Relaxed structures: Pa-3 RuSe2(100) on I-42d MgSiAs2(001)

1 cell of RuSe2(100) on 1 of MgSiAs2(001), with [001] along [100]; the film is strained by −0.9% and −0.9% in the plane and +0.5% along its normal. The learned potential PET-MAD placed the film on the substrate, for up to three pairs of terminations. DFT then relaxed up to 6 Å on each side of the interface, with the rest of the substrate held and the rest of the film rigid, and the same atoms of each slab alone.

The interface (18 As, 9 Mg, 16 Ru, 32 Se and 9 Si atoms), relaxed in r2SCAN+rVV10:
84
Lattice="5.9008 0 0 0 5.9008 0 0 0 60.48" pbc="T T F"
As 1.147 3.676 6.731
Mg 0.344 5.646 8.151
Si 2.47 3.303 8.429
As 4.202 4.504 9.493
As 1.698 1.444 9.589
Mg 5.837 2.935 10.843
Si 2.97 0.004 10.96
As 1.448 4.613 12.217
As 4.425 1.275 12.275
Si 0 0 13.577
Mg 2.95 2.95 13.577
As 1.262 1.475 14.911
As 4.638 4.426 14.911
Mg 2.95 0 16.244
Si 0 2.95 16.244
As 4.426 1.688 17.578
As 1.475 4.213 17.578
Mg 0 0 18.912
Si 2.95 2.95 18.912
As 1.688 1.475 20.245
As 4.213 4.426 20.245
Si 2.95 0 21.579
Mg 0 2.95 21.579
As 4.426 1.262 22.913
As 1.475 4.638 22.913
Si 0 0 24.247
Mg 2.95 2.95 24.247
As 1.314 1.41 25.628
As 4.642 4.433 25.554
Si 5.879 2.932 26.842
Mg 2.944 5.725 27.065
As 4.323 1.768 28.119
As 1.423 3.964 28.504
Mg 0.742 1.243 29.324
As 5.393 4.811 29.832
Si 3.576 3.169 29.879
Se 2.484 0.238 31.302
Se 5.492 1.719 31.545
Ru 3.263 2.45 32.089
Ru 0.276 5.373 32.158
Se 1.031 3.163 32.828
Se 3.965 4.665 32.852
Se 1.016 0.195 34.404
Se 3.958 1.731 34.412
Ru 0.316 2.44 35.123
Ru 3.259 5.387 35.099
Se 2.55 3.143 35.839
Se 5.507 4.687 35.839
Se 2.555 0.193 37.381
Se 5.502 1.737 37.378
Ru 3.259 2.439 38.105
Ru 0.309 5.391 38.103
Se 1.013 3.138 38.827
Se 3.963 4.685 38.827
Se 1.013 0.188 40.374
Se 3.964 1.732 40.373
Ru 0.309 2.436 41.096
Ru 3.254 5.388 41.094
Se 2.555 3.143 41.819
Se 5.5 4.688 41.819
Se 2.555 0.193 43.366
Se 5.502 1.737 43.363
Ru 3.259 2.439 44.09
Ru 0.309 5.391 44.088
Se 1.013 3.138 44.812
Se 3.963 4.685 44.811
Se 1.013 0.188 46.358
Se 3.964 1.732 46.357
Ru 0.309 2.436 47.081
Ru 3.254 5.388 47.078
Se 2.555 3.143 47.804
Se 5.5 4.688 47.803
Se 2.535 0.204 49.351
Se 5.486 1.725 49.35
Ru 3.251 2.44 50.08
Ru 0.3 5.389 50.078
Se 1.024 3.15 50.782
Se 3.976 4.681 50.781
Se 1.067 0.196 52.405
Se 4.02 1.732 52.408
Ru 0.403 2.503 52.927
Ru 3.349 5.326 52.926
Se 2.576 3.153 53.772
Se 5.525 4.681 53.774

The strained slab of Pa-3 RuSe2(100) alone (16 Ru and 32 Se atoms), relaxed in r2SCAN+rVV10:
48
Lattice="5.9008 0 0 0 5.9008 0 0 0 35.84" pbc="T T F"
Se 2.575 0.254 6.752
Se 5.525 1.779 6.751
Ru 3.359 2.444 7.577
Ru 0.408 5.49 7.576
Se 1.082 3.2 8.147
Se 4.033 4.734 8.148
Se 1.043 0.254 9.724
Se 3.993 1.78 9.724
Ru 0.324 2.494 10.44
Ru 3.275 5.44 10.44
Se 2.566 3.201 11.173
Se 5.517 4.733 11.173
Se 2.568 0.244 12.708
Se 5.515 1.788 12.705
Ru 3.272 2.49 13.432
Ru 0.323 5.442 13.431
Se 1.026 3.189 14.154
Se 3.976 4.736 14.154
Se 1.026 0.239 15.701
Se 3.977 1.783 15.7
Ru 0.322 2.487 16.424
Ru 3.268 5.439 16.421
Se 2.568 3.194 17.147
Se 5.514 4.739 17.146
Se 2.568 0.244 18.693
Se 5.515 1.788 18.69
Ru 3.272 2.49 19.417
Ru 0.323 5.442 19.415
Se 1.026 3.189 20.139
Se 3.976 4.736 20.138
Se 1.026 0.239 21.686
Se 3.977 1.783 21.684
Ru 0.322 2.487 22.408
Ru 3.268 5.439 22.405
Se 2.568 3.194 23.131
Se 5.514 4.739 23.131
Se 2.548 0.255 24.678
Se 5.499 1.776 24.678
Ru 3.264 2.491 25.407
Ru 0.313 5.44 25.406
Se 1.038 3.201 26.109
Se 3.989 4.732 26.108
Se 1.08 0.247 27.732
Se 4.033 1.783 27.735
Ru 0.416 2.554 28.254
Ru 3.362 5.377 28.253
Se 2.589 3.204 29.1
Se 5.538 4.732 29.102
